Relaxed structures from a DFT study of an O vacancy near the interface of Al2O3 on GaN(0001)

They can include metastable forms and reference structures, such as a clean host or a free molecule. Learned potentials proposed many of the starting structures, and made any amorphous part.

A periodic cell (Al52Ga75H4N75O78), relaxed in r2SCAN:
284
Lattice="11.4785 0 0 -0.4415 11.47 0 -0.3313 -0.3754 23.6772" pbc="T T T"
N 7.847 5.505 0.038
N 0.781 10.097 0.041
N 8.726 2.469 0.115
N 2.513 4.021 0.073
N 10.941 4.795 0.119
N 6.526 0.179 0.233
N 0.324 1.696 0.19
N 4.731 6.275 0.183
N 6.946 8.558 0.15
N 3.887 9.372 0.183
N 1.669 7.071 0.252
N 10.027 7.84 0.293
N 9.139 10.901 0.286
Ga 5.147 1.493 0.668
Ga 2.147 2.208 0.696
Ga 7.339 3.748 0.677
Ga 2.532 10.637 0.74
Ga 10.464 3.017 0.767
Ga 4.299 4.473 0.754
Ga 1.211 5.251 0.8
Ga 9.56 6.009 0.802
Ga 6.543 6.754 0.775
Ga 3.465 7.583 0.823
Ga 0.326 8.364 0.831
Ga 5.652 9.832 0.823
Ga 10.953 11.344 0.798
Ga 8.286 0.741 0.853
Ga 8.667 9.092 0.884
N 5.178 1.439 2.663
N 2.105 2.203 2.67
N 10.497 2.971 2.719
N 7.389 3.728 2.68
N 4.3 4.488 2.719
N 1.221 5.262 2.744
N 6.524 6.783 2.737
N 2.533 10.62 2.708
N 10.946 11.373 2.741
N 8.281 0.69 2.78
N 9.605 6.012 2.755
N 3.429 7.561 2.761
N 0.345 8.327 2.769
N 8.714 9.088 2.809
N 5.64 9.85 2.762
Ga 3.424 0.934 3.338
Ga 5.634 3.211 3.333
Ga 6.5 0.18 3.365
Ga 0.347 1.696 3.357
Ga 8.723 2.483 3.369
Ga 2.541 3.974 3.361
Ga 10.936 4.746 3.387
Ga 7.834 5.495 3.366
Ga 4.756 6.269 3.362
Ga 1.665 7.041 3.395
Ga 10.05 7.799 3.391
Ga 6.948 8.563 3.407
Ga 3.861 9.355 3.373
Ga 0.788 10.109 3.4
Ga 9.172 10.88 3.398
N 6.519 0.162 5.317
N 3.42 0.922 5.301
N 0.345 1.679 5.317
N 8.745 2.455 5.326
N 5.643 3.207 5.297
N 2.539 3.97 5.323
N 10.945 4.734 5.341
N 7.849 5.501 5.322
N 4.76 6.274 5.322
N 1.663 7.028 5.345
N 10.059 7.792 5.345
N 3.865 9.341 5.327
N 0.781 10.09 5.345
N 9.184 10.861 5.347
N 6.964 8.567 5.352
Ga 5.185 1.426 5.942
Ga 4.315 4.48 5.93
Ga 8.291 0.665 5.957
Ga 2.102 2.186 5.973
Ga 10.512 2.95 5.985
Ga 7.409 3.716 5.95
Ga 1.225 5.246 5.992
Ga 9.616 6.005 5.97
Ga 6.531 6.777 5.963
Ga 3.431 7.551 5.956
Ga 0.343 8.305 5.989
Ga 8.741 9.073 5.98
Ga 5.635 9.849 5.96
Ga 2.542 10.613 5.971
Ga 10.948 11.371 5.991
N -0.073 -0.119 7.946
N 8.304 0.643 7.908
N 5.18 1.411 7.888
N 2.098 2.178 7.936
N 10.531 2.934 7.949
N 7.425 3.7 7.901
N 4.321 4.477 7.881
N 9.624 5.989 7.922
N 6.55 6.781 7.919
N 3.434 7.548 7.91
N 0.349 8.286 7.942
N 8.758 9.06 7.936
N 5.638 9.846 7.909
N 2.532 10.602 7.92
N 1.228 5.24 7.963
Ga 6.528 0.167 8.54
Ga 8.755 2.419 8.548
Ga 5.648 3.189 8.491
Ga 2.571 3.954 8.549
Ga 7.866 5.481 8.549
Ga 4.769 6.267 8.492
Ga 6.975 8.589 8.538
Ga 3.865 9.343 8.54
Ga 3.422 0.905 8.572
Ga 0.353 1.643 8.634
Ga 10.928 4.726 8.603
Ga 1.682 7.033 8.585
Ga 10.068 7.76 8.588
Ga 0.788 10.058 8.611
Ga 9.198 10.851 8.578
N 5.654 3.179 10.421
N 4.79 6.272 10.434
N 6.521 0.196 10.479
N 3.402 0.9 10.524
N 8.774 2.408 10.486
N 2.61 3.948 10.514
N 7.854 5.466 10.512
N 10.068 7.721 10.535
N 6.972 8.623 10.503
N 3.852 9.36 10.48
N 9.22 10.842 10.52
N 0.354 1.602 10.633
N 10.923 4.722 10.587
N 1.717 7.015 10.567
N 0.793 9.992 10.569
Ga 4.398 4.481 11.027
Ga 6.562 6.806 10.997
Ga 5.172 1.435 11.114
Ga 7.413 3.655 11.058
Ga 1.266 5.212 11.074
Ga 3.501 7.575 11.085
Ga 8.778 9.073 11.101
Ga 5.612 9.909 11.1
Ga 8.3 0.628 11.19
Ga 2.124 2.183 11.21
Ga 10.503 2.906 11.166
Ga 2.52 10.591 11.202
Ga 9.571 5.989 11.292
Ga 0.337 8.212 11.258
Ga -0.516 11.238 11.297
H 8.33 0.527 12.722
O 5.002 4.618 12.85
O 7.353 3.217 12.861
O 1.222 5.108 12.916
O 6.554 7.027 12.876
O 3.997 7.538 12.881
O 8.979 8.889 12.926
O 5.231 10.135 12.898
O 4.881 1.649 12.955
O 1.857 2.498 13.034
O 10.443 3.042 13.102
O 9.069 6.094 13.133
O 0.188 7.846 13.129
O -0.319 10.677 13.097
O 2.47 10.872 13.061
Al 5.048 6.228 13.5
Al 8.093 7.58 13.707
Al 5.646 3.11 13.753
Al 0.542 3.69 13.826
Al 4.517 -0.187 13.918
Al 8.777 2.904 13.9
Al 1.019 6.499 14.028
Al 5.054 8.687 13.957
Al 10.515 9.145 14.065
Al 1.079 11.029 14.293
Al 2.802 2.381 14.539
O 8.716 1.345 14.771
O 6.876 8.688 14.777
O 4.166 3.466 14.929
O -0.23 5.256 14.874
Al 9.428 5.746 14.902
O 4.091 9.682 15.024
O 5.639 0.53 15.092
O 3.177 0.736 15.144
O 5.022 6.986 15.071
O 9.6 7.639 15.089
O 0.489 0.735 15.23
O 6.703 2.983 15.233
O 8.963 4.067 15.163
O 0.638 9.525 15.217
O 9.41 10.263 15.182
Al 10.2 0.502 15.384
O 1.38 3.132 15.361
O 7.473 6.014 15.571
Al 7.112 1.219 15.663
Al 7.915 9.691 15.885
Al 6.462 7.403 16.129
Al 7.45 4.285 16.247
Al 2.399 6.592 16.219
Al 4.58 0.917 16.537
Al 4.278 4.026 16.629
O 7.29 11.133 16.61
Al 0.644 2.034 16.655
Al -0.104 5.233 16.687
Al 4.007 9.29 16.703
O 10.354 1.532 16.819
O 2.622 8.248 16.827
O 9.71 5.866 16.93
O 0.695 6.781 16.94
Al 0.892 8.87 16.863
Al 9.547 7.649 17.036
O 7.899 8.311 17.024
O 6.204 1.515 17.275
O 3.817 2.424 17.264
O 5.874 4.579 17.293
O 3.127 5.28 17.252
O 5.306 8.178 17.336
O 10.651 8.974 17.418
O 0.067 3.674 17.495
O 3.987 10.86 17.532
O 8.481 3.864 17.745
Al 9.539 2.506 18.017
Al 7.159 0.397 18.131
O 1.534 1.439 18.123
O 1.492 9.824 18.435
Al 9.027 5.392 18.69
O 8.512 1.234 18.773
Al 3.279 2.352 18.948
O 9.626 7.223 18.983
Al 5.034 7.723 19.03
Al 5.854 4.657 19.125
Al 10.267 9.398 19.094
Al 1.543 -0.021 19.165
O 2.142 3.734 19.322
Al 2.885 5.388 19.301
O 4.607 6.037 19.322
O 5.915 10.832 19.301
O -0.635 11.096 19.292
Al 0.315 3.539 19.366
O 10.678 5.002 19.432
O 3.722 8.86 19.439
O 8.673 10.164 19.381
Al 4.101 10.701 19.407
O 10.57 2.266 19.475
O 1.624 6.674 19.465
O 3.374 0.633 19.621
Al 1.908 8.475 19.634
Al 9.875 0.574 19.701
O 4.809 3.286 19.655
O 7.487 5.217 19.683
Al -0.248 6.71 19.81
O 6.464 8.11 19.926
Al 7.109 9.693 19.874
O 0.057 8.535 20.067
O 1.561 -0.273 21.131
O 6.716 2.108 21.346
O 0.53 3.673 21.292
O 3.029 5.179 21.284
O 3.961 10.647 21.345
O 9.322 0.664 21.425
O 3.388 2.321 21.55
Al 5.222 2.97 21.531
O 5.773 4.801 21.542
O 2.005 8.664 21.461
O 8.943 3.879 21.572
Al 7.569 5.144 21.632
O 10.751 6.343 21.552
O 7.231 9.76 21.643
Al 3.136 0.486 21.671
O 7.996 6.931 21.717
O 4.803 7.652 21.739
O 10.01 9.284 21.762
Al 0.452 9.61 21.769
Al 8.328 2.159 21.907
Al 2.228 3.687 21.855
Al 10.59 4.543 21.912
Al 6.604 8.075 21.886
Al 4.448 5.912 22.001
Al 3.634 9.015 22
Al 9.6 7.546 22.145
Al 8.748 10.499 22.142
H -0.029 1.296 22.846
H 6.229 -0.227 22.889
H 1.339 6.723 22.909
N 3.076 0.525 23.649
N 5.247 2.875 23.653

A periodic cell (Al52Ga75H4N75O78), relaxed in r2SCAN:
284
Lattice="11.4785 0 0 -0.4415 11.47 0 -0.3313 -0.3754 23.6772" pbc="T T T"
N 7.859 5.492 0.047
N 0.796 10.08 0.032
N 8.746 2.449 0.122
N 2.533 3.999 0.07
N 10.952 4.783 0.101
N 6.539 0.17 0.229
N 0.339 1.682 0.185
N 4.746 6.26 0.162
N 6.96 8.549 0.153
N 3.902 9.359 0.186
N 1.685 7.061 0.251
N 10.041 7.829 0.317
N 9.15 10.88 0.299
Ga 5.157 1.476 0.675
Ga 2.162 2.191 0.693
Ga 7.36 3.732 0.679
Ga 2.544 10.622 0.742
Ga 10.484 3.011 0.762
Ga 4.309 4.469 0.751
Ga 1.222 5.238 0.782
Ga 9.582 5.994 0.803
Ga 6.55 6.746 0.772
Ga 3.482 7.568 0.817
Ga 0.345 8.355 0.837
Ga 5.666 9.827 0.822
Ga 10.968 11.333 0.79
Ga 8.299 0.729 0.856
Ga 8.678 9.077 0.899
N 5.187 1.452 2.663
N 2.119 2.212 2.665
N 10.51 2.982 2.715
N 7.397 3.738 2.674
N 4.311 4.501 2.71
N 1.234 5.274 2.73
N 6.531 6.797 2.731
N 2.546 10.634 2.707
N 10.96 11.385 2.734
N 8.289 0.701 2.78
N 9.618 6.021 2.753
N 3.443 7.573 2.753
N 0.361 8.342 2.77
N 8.724 9.1 2.817
N 5.649 9.867 2.759
Ga 3.435 0.949 3.343
Ga 5.64 3.226 3.332
Ga 6.508 0.196 3.368
Ga 0.363 1.709 3.352
Ga 8.733 2.496 3.36
Ga 2.553 3.988 3.353
Ga 10.952 4.76 3.38
Ga 7.844 5.51 3.355
Ga 4.764 6.283 3.359
Ga 1.68 7.053 3.387
Ga 10.065 7.812 3.384
Ga 6.954 8.58 3.403
Ga 3.872 9.368 3.371
Ga 0.802 10.126 3.4
Ga 9.186 10.898 3.392
N 6.52 0.203 5.319
N 3.429 0.961 5.305
N 0.362 1.716 5.311
N 8.747 2.491 5.313
N 5.642 3.246 5.292
N 2.549 4.006 5.312
N 10.957 4.77 5.333
N 7.854 5.538 5.306
N 4.763 6.311 5.312
N 1.678 7.065 5.334
N 10.075 7.832 5.334
N 6.968 8.61 5.343
N 3.871 9.378 5.323
N 0.796 10.133 5.344
N 9.196 10.909 5.338
Ga 7.409 3.756 5.934
Ga 4.317 4.524 5.934
Ga 9.621 6.045 5.947
Ga 6.533 6.817 5.943
Ga -0.076 -0.057 5.987
Ga 8.295 0.705 5.951
Ga 5.189 1.472 5.953
Ga 2.115 2.233 5.979
Ga 10.516 2.983 5.96
Ga 1.242 5.286 5.981
Ga 3.441 7.591 5.959
Ga 0.362 8.346 5.975
Ga 8.751 9.119 5.951
Ga 5.637 9.891 5.961
Ga 2.557 10.655 5.978
N -0.058 -0.051 7.946
N 8.299 0.703 7.902
N 5.178 1.486 7.902
N 2.111 2.255 7.946
N 10.524 2.98 7.915
N 7.414 3.763 7.877
N 4.314 4.55 7.882
N 1.243 5.304 7.948
N 9.624 6.054 7.897
N 6.547 6.845 7.885
N 3.441 7.609 7.911
N 0.376 8.356 7.928
N 8.772 9.136 7.896
N 5.638 9.909 7.909
N 2.553 10.67 7.93
Ga 6.518 0.234 8.543
Ga 8.741 2.489 8.519
Ga 5.637 3.275 8.506
Ga 10.939 4.774 8.533
Ga 7.848 5.548 8.509
Ga 4.779 6.335 8.508
Ga 10.082 7.842 8.526
Ga 6.995 8.646 8.498
Ga 3.424 0.977 8.599
Ga 0.364 1.722 8.618
Ga 2.577 4.034 8.584
Ga 1.695 7.095 8.588
Ga 3.872 9.395 8.562
Ga 0.81 10.129 8.603
Ga 9.205 10.92 8.558
N 5.631 3.308 10.427
N 4.808 6.366 10.433
N 7.024 8.696 10.43
N 6.497 0.278 10.487
N 8.737 2.498 10.454
N 10.919 4.769 10.484
N 7.83 5.548 10.464
N 10.094 7.829 10.464
N 3.866 9.417 10.512
N 9.237 10.94 10.51
N 3.387 0.993 10.562
N 0.364 1.723 10.617
N 2.596 4.067 10.568
N 1.717 7.099 10.577
N 0.825 10.098 10.572
Ga 6.561 6.893 11.043
Ga 5.667 9.944 11.036
Ga 8.288 0.716 11.147
Ga 10.462 2.985 11.122
Ga 7.39 3.753 11.052
Ga 4.395 4.612 11.131
Ga 1.218 5.311 11.089
Ga 9.576 6.054 11.051
Ga 8.801 9.16 11.077
Ga -0.043 -0.094 11.237
Ga 5.164 1.563 11.151
Ga 2.126 2.304 11.248
Ga 3.516 7.621 11.156
Ga 0.352 8.322 11.207
Ga 2.562 10.675 11.235
H 8.322 0.692 12.678
O 6.817 7.313 12.812
O 4.85 1.939 12.906
O 7.301 3.443 12.886
O 0.778 5.296 12.898
O 9.426 6.249 12.932
O 3.992 7.492 12.933
O 9.15 9.081 12.927
O 5.492 9.921 12.867
O 4.739 4.784 12.976
O 1.774 2.669 13.1
O 10.32 3.022 13.056
O 0.122 8.086 13.124
O 2.646 10.871 13.145
O -0.161 10.959 13.058
Al 8.359 7.668 13.63
Al -0.389 6.476 13.688
Al 5.55 3.31 13.753
Al 0.373 3.745 13.79
Al 5.482 8.277 13.793
Al 8.669 2.863 13.867
Al 10.697 9.509 13.936
Al 4.286 10.745 13.896
Al 4.002 6.078 14.074
Al 1.649 -0.15 14.349
Al 2.688 2.565 14.635
O 8.587 1.27 14.716
O 10.915 5.044 14.828
O 7.152 8.559 14.839
O 5.425 0.427 15.009
O 5.337 6.827 14.984
O 4.413 9.329 14.963
O 0.362 0.93 15.149
O 4.081 3.548 15.062
O 9.68 7.313 15.074
O 6.541 2.898 15.229
O 0.749 9.795 15.219
O 9.53 10.257 15.215
O 2.895 0.919 15.298
O 8.806 3.846 15.288
Al 10.109 0.546 15.357
Al 9.219 5.519 15.385
O 1.207 3.361 15.457
Al 6.949 1.105 15.554
Al 8.057 9.619 15.944
O 7.537 5.812 15.996
Al 2.55 6.43 16.201
Al 6.601 7.311 16.16
Al 7.308 4.036 16.425
Al 4.419 0.856 16.5
Al 0.104 4.869 16.504
O 0.85 6.407 16.54
O 7.24 11.032 16.522
Al 4.11 9.116 16.639
Al 0.552 1.95 16.701
Al 4.254 3.947 16.784
O 2.612 8.186 16.751
Al 1.048 9.102 16.822
O 10.253 1.423 16.863
O 9.9 5.691 17.078
Al 9.732 7.495 17.088
O 8.111 8.241 17.065
O 6.127 1.385 17.19
O 5.386 8.03 17.349
O 3.783 2.349 17.381
O 3.15 5.194 17.448
O 10.856 8.81 17.408
O 3.943 10.726 17.422
O 5.837 4.405 17.46
O -0.025 3.508 17.616
O 8.454 3.749 17.859
Al 7.124 0.301 18.049
O 1.428 1.316 18.107
Al 9.511 2.396 18.092
O 1.565 9.821 18.46
Al 9.073 5.27 18.746
O 8.458 1.102 18.781
O 9.725 7.179 19.008
Al 3.385 2.318 19.104
Al 5.07 7.639 19.055
Al 10.283 9.262 19.084
Al 1.517 -0.061 19.196
O 5.882 10.728 19.22
Al 5.876 4.618 19.274
Al 2.872 5.317 19.326
O 8.677 10.053 19.34
Al 4.061 10.605 19.328
O -0.645 10.968 19.297
Al 0.296 3.393 19.449
O 2.137 3.626 19.41
O 4.62 5.982 19.434
O 1.598 6.614 19.416
O 3.731 8.763 19.389
O 3.382 0.566 19.595
O 10.523 2.131 19.552
O 10.666 4.887 19.617
Al 1.921 8.413 19.63
Al 9.839 0.427 19.698
O 7.53 5.2 19.734
O 4.857 3.219 19.752
Al -0.211 6.636 19.872
O 6.492 8.054 19.941
Al 7.102 9.649 19.864
O 0.099 8.491 20.095
O 1.568 -0.311 21.129
O 3.012 5.141 21.296
O 3.965 10.585 21.307
O 9.309 0.587 21.427
O 6.73 2.03 21.388
O 0.525 3.546 21.351
O 3.394 2.252 21.532
O 5.8 4.762 21.539
O 2.035 8.611 21.457
Al 5.256 2.908 21.607
O 8.938 3.832 21.598
O 10.796 6.331 21.609
O 7.227 9.738 21.632
Al 3.155 0.421 21.669
Al 7.599 5.121 21.676
O 8.024 6.91 21.741
O 4.823 7.628 21.744
O 10.014 9.247 21.764
Al 0.465 9.563 21.758
Al 8.351 2.103 21.913
Al 2.233 3.626 21.852
Al 10.595 4.505 21.87
Al 6.623 8.049 21.894
Al 4.456 5.884 21.971
Al 3.653 8.979 22.01
Al 9.622 7.521 22.175
Al 8.747 10.448 22.163
H -0.011 1.293 22.84
H 6.247 -0.228 22.885
H 1.35 6.719 22.908
N 3.094 0.501 23.644
N 5.258 2.86 23.656

A periodic cell (Al52Ga75H4N75O78, charge +1, net moment 1 μB), relaxed in r2SCAN:
284
Lattice="11.4785 0 0 -0.4415 11.47 0 -0.3313 -0.3754 23.6772" pbc="T T T"
N 7.86 5.503 0.032
N 0.795 10.096 0.036
N 8.744 2.459 0.116
N 2.529 4.018 0.079
N 10.956 4.793 0.105
N 6.958 8.561 0.146
N 6.538 0.178 0.233
N 0.339 1.693 0.193
N 4.747 6.273 0.157
N 3.896 9.37 0.181
N 1.682 7.071 0.256
N 10.042 7.84 0.309
N 9.152 10.894 0.295
Ga 5.161 1.491 0.676
Ga 2.159 2.207 0.706
Ga 7.36 3.744 0.678
Ga 2.543 10.636 0.749
Ga 10.48 3.019 0.768
Ga 4.314 4.478 0.754
Ga 1.22 5.251 0.8
Ga 9.58 6.004 0.802
Ga 6.556 6.755 0.77
Ga 3.48 7.577 0.822
Ga 0.343 8.365 0.842
Ga 5.663 9.833 0.824
Ga 10.967 11.344 0.804
Ga 8.299 0.738 0.862
Ga 8.679 9.088 0.897
N 5.19 1.446 2.665
N 2.12 2.208 2.676
N 10.511 2.978 2.721
N 7.402 3.733 2.678
N 4.314 4.496 2.715
N 1.233 5.269 2.744
N 6.535 6.791 2.731
N 2.546 10.627 2.712
N 10.962 11.379 2.746
N 8.293 0.695 2.787
N 9.62 6.017 2.754
N 3.443 7.566 2.758
N 0.361 8.335 2.776
N 8.726 9.093 2.817
N 5.651 9.857 2.761
Ga 3.438 0.94 3.347
Ga 5.646 3.219 3.335
Ga 6.511 0.186 3.37
Ga 0.362 1.704 3.362
Ga 8.737 2.49 3.371
Ga 2.555 3.983 3.364
Ga 10.95 4.754 3.391
Ga 7.848 5.504 3.362
Ga 4.769 6.277 3.363
Ga 1.679 7.047 3.401
Ga 10.065 7.804 3.395
Ga 6.958 8.571 3.41
Ga 3.874 9.36 3.377
Ga 0.804 10.116 3.41
Ga 9.187 10.886 3.402
N 6.526 0.174 5.321
N 3.433 0.933 5.311
N 0.362 1.695 5.325
N 8.758 2.469 5.33
N 5.652 3.222 5.3
N 2.551 3.986 5.326
N 10.959 4.751 5.348
N 7.864 5.519 5.317
N 4.769 6.289 5.319
N 10.076 7.804 5.35
N 3.876 9.354 5.331
N 9.2 10.877 5.35
N 1.676 7.042 5.353
N 6.975 8.586 5.355
N 0.799 10.104 5.357
Ga 5.197 1.441 5.948
Ga 7.42 3.737 5.942
Ga 4.325 4.5 5.934
Ga -0.073 -0.084 5.992
Ga 8.3 0.676 5.952
Ga 2.12 2.204 5.979
Ga 10.527 2.968 5.983
Ga 1.239 5.261 6
Ga 9.628 6.02 5.975
Ga 6.541 6.792 5.953
Ga 3.443 7.566 5.963
Ga 0.357 8.319 5.998
Ga 8.757 9.087 5.975
Ga 5.641 9.863 5.97
Ga 2.559 10.625 5.987
N 8.307 0.657 7.905
N 5.192 1.434 7.899
N 2.123 2.206 7.947
N 7.434 3.734 7.892
N 4.327 4.509 7.886
N 9.634 6.012 7.936
N 6.555 6.804 7.901
N 3.44 7.568 7.917
N 8.78 9.082 7.929
N 5.639 9.863 7.925
N 2.554 10.62 7.945
N -0.053 -0.096 7.952
N 10.547 2.961 7.954
N 1.239 5.263 7.981
N 0.364 8.311 7.96
Ga 6.531 0.184 8.549
Ga 8.759 2.44 8.507
Ga 5.655 3.222 8.479
Ga 7.861 5.521 8.545
Ga 4.783 6.301 8.503
Ga 6.995 8.603 8.52
Ga 3.438 0.927 8.588
Ga 0.377 1.669 8.62
Ga 2.585 3.985 8.567
Ga 10.941 4.754 8.612
Ga 1.696 7.057 8.6
Ga 10.081 7.785 8.591
Ga 3.873 9.345 8.576
Ga 0.808 10.084 8.621
Ga 9.212 10.875 8.563
N 8.77 2.43 10.44
N 5.667 3.226 10.404
N 4.798 6.317 10.434
N 6.514 0.21 10.505
N 7.835 5.517 10.511
N 7.014 8.639 10.459
N 3.858 9.341 10.538
N 9.242 10.883 10.511
N 3.411 0.925 10.555
N 0.385 1.643 10.62
N 2.622 3.994 10.551
N 10.932 4.753 10.628
N 1.714 7.047 10.591
N 10.083 7.75 10.555
N 0.819 10.031 10.597
Ga 7.433 3.696 10.99
Ga 4.43 4.537 11.04
Ga 5.18 1.49 11.133
Ga 10.494 2.912 11.093
Ga 1.28 5.259 11.109
Ga 6.535 6.846 11.084
Ga 8.792 9.114 11.083
Ga 5.655 9.884 11.064
Ga 8.306 0.657 11.157
Ga 2.148 2.227 11.222
Ga 3.501 7.545 11.179
Ga 2.554 10.616 11.234
Ga -0.054 -0.174 11.277
Ga 9.537 6.017 11.28
Ga 0.349 8.254 11.25
H 8.372 0.614 12.693
O 7.415 3.293 12.817
O 4.896 1.879 12.913
O 4.973 4.694 12.861
O 6.582 7.351 12.86
O 9.067 9.024 12.931
O 5.344 9.878 12.886
O 10.407 2.947 13.028
O 1.277 5.219 13.003
O 3.849 7.292 13.009
O 1.818 2.572 13.073
O 8.974 6.141 13.126
O -0.244 10.82 13.098
O 2.585 10.885 13.143
O 0.182 7.961 13.188
Al 5.768 3.232 13.583
Al 0.444 3.689 13.704
Al 8.159 7.703 13.655
Al 8.788 2.848 13.836
Al 5.275 8.26 13.837
Al 4.215 10.793 13.915
Al 4.153 5.784 14.008
Al 10.578 9.327 14.027
Al 0.535 6.47 14.059
Al 1.581 -0.176 14.309
Al 2.724 2.62 14.614
O 10.944 5.074 14.581
O 8.588 1.322 14.755
Al 9.247 5.674 14.926
O 6.973 8.586 14.881
O 5.45 0.42 15.025
O 3.896 3.961 14.984
O 4.251 9.339 14.986
O 5.131 6.754 15.139
O 9.642 7.579 15.08
O 0.367 0.912 15.16
O 6.456 2.981 15.224
O 8.819 3.958 15.156
O 0.745 9.788 15.239
O 9.459 10.272 15.245
O 2.937 0.977 15.271
Al 10.108 0.545 15.377
O 1.182 3.366 15.38
Al 6.947 1.156 15.574
O 7.585 5.935 15.824
O 1.036 6.362 15.822
Al 7.967 9.642 15.947
Al 2.723 6.56 16.248
Al 6.548 7.33 16.2
Al 7.379 4.181 16.307
Al 0.055 4.881 16.321
Al 4.427 0.898 16.485
O 7.213 11.082 16.542
Al 0.57 2 16.676
Al 4.312 4.067 16.733
Al 4.072 9.192 16.695
O 10.272 1.498 16.845
O 2.563 8.225 16.828
O 10.035 5.784 16.899
Al 1.025 9.228 16.861
Al 9.657 7.544 16.972
O 8.025 8.283 17.092
O 6.113 1.443 17.196
O 3.799 2.464 17.256
O 5.891 4.543 17.4
O 3.166 5.3 17.407
O 5.327 8.075 17.366
O 10.869 8.784 17.402
O 3.924 10.795 17.441
O 0.06 3.602 17.54
O 8.504 3.851 17.747
Al 7.107 0.359 18.066
O 1.49 1.395 18.092
Al 9.488 2.457 18.061
O 1.556 9.897 18.47
Al 9.102 5.343 18.672
O 8.451 1.175 18.768
O 9.677 7.169 18.938
Al 3.345 2.371 18.986
Al 10.275 9.314 19.046
Al 5.05 7.69 19.088
Al 1.521 0.015 19.208
Al 5.888 4.659 19.245
O 5.878 10.774 19.232
O -0.645 11.03 19.238
O 2.146 3.698 19.342
Al 2.874 5.369 19.346
O 1.573 6.66 19.325
O 8.678 10.107 19.316
Al 0.307 3.474 19.391
O 4.613 6.021 19.413
O 3.709 8.82 19.384
Al 4.057 10.669 19.364
O 10.543 2.197 19.487
O 10.675 4.934 19.536
O 3.385 0.642 19.584
Al 1.895 8.46 19.62
Al 9.846 0.492 19.673
O 4.835 3.261 19.68
O 7.552 5.206 19.697
Al -0.251 6.67 19.832
O 6.493 8.094 19.934
Al 7.11 9.687 19.856
O 0.068 8.515 20.056
O 1.557 -0.265 21.121
O 0.54 3.607 21.308
O 2.999 5.189 21.284
O 3.937 10.624 21.305
O 9.322 0.624 21.405
O 6.731 2.074 21.352
O 2.01 8.643 21.439
O 3.401 2.306 21.549
O 5.795 4.789 21.502
Al 5.246 2.936 21.573
O 8.952 3.852 21.585
Al 7.606 5.14 21.645
O 10.78 6.346 21.573
O 7.239 9.768 21.624
Al 3.144 0.477 21.685
O 8.02 6.933 21.723
O 4.812 7.658 21.721
O 10.02 9.275 21.758
Al 0.453 9.602 21.769
Al 8.346 2.132 21.909
Al 2.232 3.666 21.868
Al 10.603 4.523 21.885
Al 6.624 8.078 21.89
Al 4.458 5.91 21.973
Al 3.633 9.006 22.008
Al 9.619 7.542 22.168
Al 8.756 10.484 22.158
H -0.011 1.299 22.849
H 6.251 -0.22 22.889
H 1.344 6.722 22.913
N 3.09 0.52 23.649
N 5.263 2.874 23.648
